Computed properties of CaLuCuS3 (Cmcm)

CaLuCuS3 was modelled from CaScCuS3 (Cmcm; itself a constructed crystal) by replacing Sc by Lu.

We optimised the atoms and lattice with plane-wave r2SCAN in VASP, keeping the symmetry. We then ran the hybrid HSE06 (VASP) on the result. For comparison we relaxed it with PBEsol (VASP) and the machine-learned potential MACE-MPA-0.

Computing times, on virtual CPUs of a shared AMD EPYC server
Method | k-points | One run
r2SCAN (VASP) | 7×7×3 | not given
r2SCAN (GPAW) | 7×7×3 | 47 min on 8 CPUs
PBEsol (VASP) | 7×7×3 | not given
HSE06 (VASP) | 4×4×2 | not given
RS-DDH (VASP) | 4×4×2 | not given
MACE-MPA-0 | n/a | under 1 s on 1 CPU
One run is the wall time to compute the 12-atom cell from scratch, at fixed geometry with those k-points, plus any analysis of its bands, orbitals and charges, which differs between methods. One run of RS-DDH (VASP) leaves out the run for its permittivity.

The formation energy's elemental references include the S8 molecule.

Orthorhombic, Cmcm (No. 63), with a = 3.806 Å, b = 12.568 Å, c = 10.021 Å
S 4c (0, 0.0847, 1/4), 8f (0, 0.3613, 0.0709)
Ca 4c (0, 0.2465, 3/4)
Lu 4a (0, 0, 0)
Cu 4c (0, 0.4761, 1/4)

Ca has 6 S at 2.85 to 2.95 Å.

Property | Method and value
Band gap (eV) | r2SCAN gives 1.58, HSE06 gives 2.26, PBEsol gives 1.17
Formation energy (eV/atom) | r2SCAN gives −1.878, PBEsol gives −1.685, MACE-MPA-0 gives −1.647
Volume per atom (Å³) | r2SCAN gives 19.97, PBEsol gives 19.23, MACE-MPA-0 gives 20.02
Bulk modulus (GPa) | MACE-MPA-0 gives 59
Harmonic-mean electron mass (m_e) | r2SCAN gives 0.677, PBEsol gives 0.731
Harmonic-mean hole mass (m_e) | r2SCAN gives 0.75, PBEsol gives 0.63

In r2SCAN the gap is indirect; the valence edge is mainly S p and Cu d.

At 0 K, MACE-MPA-0 finds no imaginary vibration in a supercell of 48 atoms.